Relaxed crystal structures

V(PO4)Cl (C2/c), relaxed in r2SCAN+U:
{"group": "C2/c", "cell": {"a": 7.327, "b": 7.474, "c": 7.605, "beta": 112.7}, "sites": [["V", "4c", 0.25, 0.25, 0], ["P", "4e", 0, 0.0862, 0.25], ["O", "8f", 0.0612, 0.2006, 0.1181], ["O", "8f", 0.172, 0.0413, 0.8671], ["Cl", "4e", 0, 0.5924, 0.25]]}

LiPdVO4 (Imma), relaxed in r2SCAN+U:
{"group": "Imma", "cell": {"a": 5.593, "b": 5.635, "c": 11.259}, "sites": [["Li", "4d", 0.25, 0.25, 0.75], ["Pd", "4a", 0, 0, 0], ["V", "4e", 0, 0.25, 0.3679], ["O", "8h", 0, 0.0042, 0.2867], ["O", "8i", 0.2415, 0.25, 0.0377]]}

LiCaVO4 (Imma), relaxed in r2SCAN+U:
{"group": "Imma", "cell": {"a": 6.045, "b": 6.784, "c": 8.237}, "sites": [["Li", "4d", 0.25, 0.25, 0.75], ["Ca", "4a", 0, 0, 0], ["V", "4e", 0, 0.25, 0.3976], ["O", "8h", 0, 0.0447, 0.2803], ["O", "8i", 0.2602, 0.25, -0.0182]]}

LiBeVO4 (I212121), relaxed in r2SCAN+U:
{"group": "I2_12_12_1", "cell": {"a": 6.324, "b": 6.58, "c": 6.622}, "sites": [["Li", "4a", 0.898, 0, 0.25], ["Be", "4b", 0.25, 0.8892, 0], ["V", "4c", 0, 0.25, 0.8432], ["O", "8d", 0.0374, 0.0397, -0.0067], ["O", "8d", 0.2733, 0.2583, 0.3001]]}

LiCaVO4 (I212121), relaxed in r2SCAN+U:
{"group": "I2_12_12_1", "cell": {"a": 7.326, "b": 5.953, "c": 7.784}, "sites": [["Li", "4a", 0.8522, 0, 0.25], ["Ca", "4b", 0.25, 0.8234, 0], ["V", "4c", 0, 0.25, 0.9161], ["O", "8d", -0.0235, 0.0032, 0.0347], ["O", "8d", 0.3101, 0.2336, 0.2078]]}

LiCaVO4 (Cmcm), relaxed in r2SCAN+U:
{"group": "Cmcm", "cell": {"a": 5.997, "b": 9.022, "c": 6.594}, "sites": [["Ca", "4a", 0, 0, 0], ["V", "4c", 0, 0.3619, 0.25], ["Li", "4c", 0, 0.6557, 0.25], ["O", "8f", 0, 0.2583, 0.0358], ["O", "8g", 0.2267, 0.4819, 0.25]]}

LiCaVO4 (I-4), relaxed in r2SCAN+U:
{"group": "I-4", "cell": {"a": 5.199, "c": 6.347}, "sites": [["V", "2a", 0, 0, 0], ["Ca", "2b", 0, 0, 0.5], ["Li", "2c", 0, 0.5, 0.25], ["O", "8g", 0.177, 0.2039, 0.1546]]}
